Relaxed crystal structures

Bi4Sb3S (Pm), relaxed in r2SCAN+rVV10:
{"group": "Pm", "cell": {"a": 7.771, "b": 4.554, "c": 7.505, "beta": 109.77}, "sites": [["Bi", "1a", 0, 0, 0], ["Bi", "1a", 0.5222, 0, 0.5269], ["Bi", "1b", 0.0048, 0.5, 0.5074], ["Bi", "1b", 0.5082, 0.5, 0.0031], ["Sb", "1a", 0.2212, 0, 0.7395], ["Sb", "1a", 0.7221, 0, 0.2414], ["Sb", "1b", 0.2185, 0.5, 0.237], ["S", "1b", 0.6822, 0.5, 0.7243]]}

Bi4P3S (Pm), relaxed in r2SCAN+rVV10:
{"group": "Pm", "cell": {"a": 7.275, "b": 3.967, "c": 7.313, "beta": 106.7}, "sites": [["Bi", "1a", 0, 0, 0], ["Bi", "1a", 0.4851, 0, 0.4846], ["Bi", "1b", 0.0019, 0.5, 0.5071], ["Bi", "1b", 0.4964, 0.5, 0.0105], ["P", "1a", 0.2023, 0, 0.7375], ["P", "1a", 0.7009, 0, 0.2356], ["P", "1b", 0.2231, 0.5, 0.2541], ["S", "1b", 0.7173, 0.5, 0.7572]]}

Sb4As3S (Pm), relaxed in r2SCAN+rVV10:
{"group": "Pm", "cell": {"a": 7.328, "b": 4.114, "c": 7.125, "beta": 109.26}, "sites": [["Sb", "1a", 0, 0, 0], ["Sb", "1a", 0.4986, 0, 0.501], ["Sb", "1b", -0.0006, 0.5, 0.5052], ["Sb", "1b", 0.4909, 0.5, 0.0169], ["As", "1a", 0.1989, 0, 0.7325], ["As", "1a", 0.6983, 0, 0.2357], ["As", "1b", 0.2055, 0.5, 0.2253], ["S", "1b", 0.6827, 0.5, 0.7061]]}

Bi4As3S (Pm), relaxed in PBEsol:
{"group": "Pm", "cell": {"a": 7.146, "b": 4.253, "c": 7.352, "beta": 110.35}, "sites": [["Bi", "1a", 0, 0, 0], ["Bi", "1a", 0.4988, 0, 0.4984], ["Bi", "1b", 0.0049, 0.5, 0.5088], ["Bi", "1b", 0.5056, 0.5, 0.0089], ["As", "1a", 0.228, 0, 0.7492], ["As", "1a", 0.7282, 0, 0.2492], ["As", "1b", 0.2257, 0.5, 0.2456], ["S", "1b", 0.7154, 0.5, 0.7412]]}

Bi4As3Se (Pm), relaxed in PBEsol:
{"group": "Pm", "cell": {"a": 7.28, "b": 4.121, "c": 7.557, "beta": 107.84}, "sites": [["Bi", "1a", 0, 0, 0], ["Bi", "1a", 0.4855, 0, 0.4858], ["Bi", "1b", 0.0058, 0.5, 0.512], ["Bi", "1b", 0.4996, 0.5, 0.0176], ["As", "1a", 0.2203, 0, 0.7488], ["As", "1a", 0.7195, 0, 0.2484], ["As", "1b", 0.2183, 0.5, 0.2467], ["Se", "1b", 0.7127, 0.5, 0.7453]]}

Sb4P3S (Pm), relaxed in r2SCAN+rVV10:
{"group": "Pm", "cell": {"a": 7.274, "b": 3.863, "c": 6.914, "beta": 106.25}, "sites": [["Sb", "1a", 0, 0, 0], ["Sb", "1a", 0.4793, 0, 0.4768], ["Sb", "1b", 0.0088, 0.5, 0.504], ["Sb", "1b", 0.5042, 0.5, 0.0033], ["P", "1a", 0.195, 0, 0.7367], ["P", "1a", 0.6917, 0, 0.232], ["P", "1b", 0.2265, 0.5, 0.2567], ["S", "1b", 0.7225, 0.5, 0.7654]]}
